Relaxed structures: R-3m RbLaO2(0001) on P63/mmc MoTe2(0001)

2 cells of RbLaO2(0001) on 2 of MoTe2(0001), with [11-20] along [11-20]; the film is strained by −4.7% and −4.7% in the plane and +3.4% along its normal. The learned potential PET-MAD placed the film on the substrate, for up to three pairs of terminations. DFT then relaxed up to 6 Å on each side of the interface, with the rest of the substrate held and the rest of the film rigid, and the same atoms of each slab alone.

The interface (6 La, 8 Mo, 12 O, 6 Rb and 16 Te atoms), relaxed in r2SCAN+rVV10:
48
Lattice="3.5458 0 0 0 6.1415 0 0 0 61.44" pbc="T T F"
Te 1.768 1.024 6.898
Te 3.541 4.094 6.898
Mo 3.539 2.048 8.687
Mo 1.766 5.119 8.687
Te 1.767 1.024 10.481
Te 3.54 4.094 10.481
Te 0 2.047 13.959
Te 1.773 5.118 13.959
Mo 1.773 1.024 15.754
Mo 0 4.094 15.754
Te 0 2.047 17.55
Te 1.773 5.118 17.55
Te 1.773 1.024 21.079
Te 0 4.094 21.079
Mo 0 2.047 22.874
Mo 1.773 5.118 22.874
Te 1.773 1.024 24.669
Te 0 4.094 24.669
Te 0.007 2.049 28.131
Te 1.78 5.117 28.122
Mo 1.781 1.011 29.924
Mo 0.008 4.106 29.926
Te 0.008 2.051 31.7
Te 1.781 5.114 31.721
Rb 1.779 1.057 35.003
O 0.004 2.177 36.793
O 1.776 5.473 36.999
La 1.776 3.339 37.948
La 0.003 0.264 38.274
O 0.003 4.278 39.342
O 1.776 1.355 39.463
Rb 0.002 2.317 41.461
Rb 1.775 5.388 41.461
O 0 0.269 43.545
O 1.773 3.339 43.545
La 1.773 1.294 44.819
La 0.001 4.365 44.819
O 0.001 2.317 46.092
O 1.774 5.388 46.092
Rb 0.002 0.27 48.174
Rb 1.775 3.341 48.174
O 1.772 1.244 50.152
O 0 4.44 50.257
La 0 2.329 51.362
La 1.772 5.394 51.646
O 1.776 3.278 52.628
O 0 0.399 52.825
Rb 1.774 1.523 54.629

The strained slab of R-3m RbLaO2(0001) alone (6 La, 12 O and 6 Rb atoms), relaxed in r2SCAN+rVV10:
24
Lattice="3.5458 0 0 0 6.1415 0 0 0 33.6" pbc="T T F"
Rb 1.775 1.039 7.027
O 0.003 2.161 8.724
O 1.776 5.464 8.954
La 1.776 3.334 9.928
La 0.003 0.26 10.258
O 0.003 4.271 11.302
O 1.776 1.357 11.43
Rb 0.003 2.317 13.445
Rb 1.776 5.387 13.445
O 0.001 0.268 15.528
O 1.774 3.339 15.528
La 1.774 1.293 16.802
La 0.002 4.364 16.802
O 0.003 2.317 18.076
O 1.775 5.387 18.076
Rb 0.003 0.269 20.157
Rb 1.776 3.34 20.157
O 1.773 1.243 22.135
O 0.001 4.439 22.24
La 0.001 2.328 23.345
La 1.773 5.393 23.63
O 1.777 3.277 24.612
O 0.001 0.398 24.808
Rb 1.775 1.523 26.613
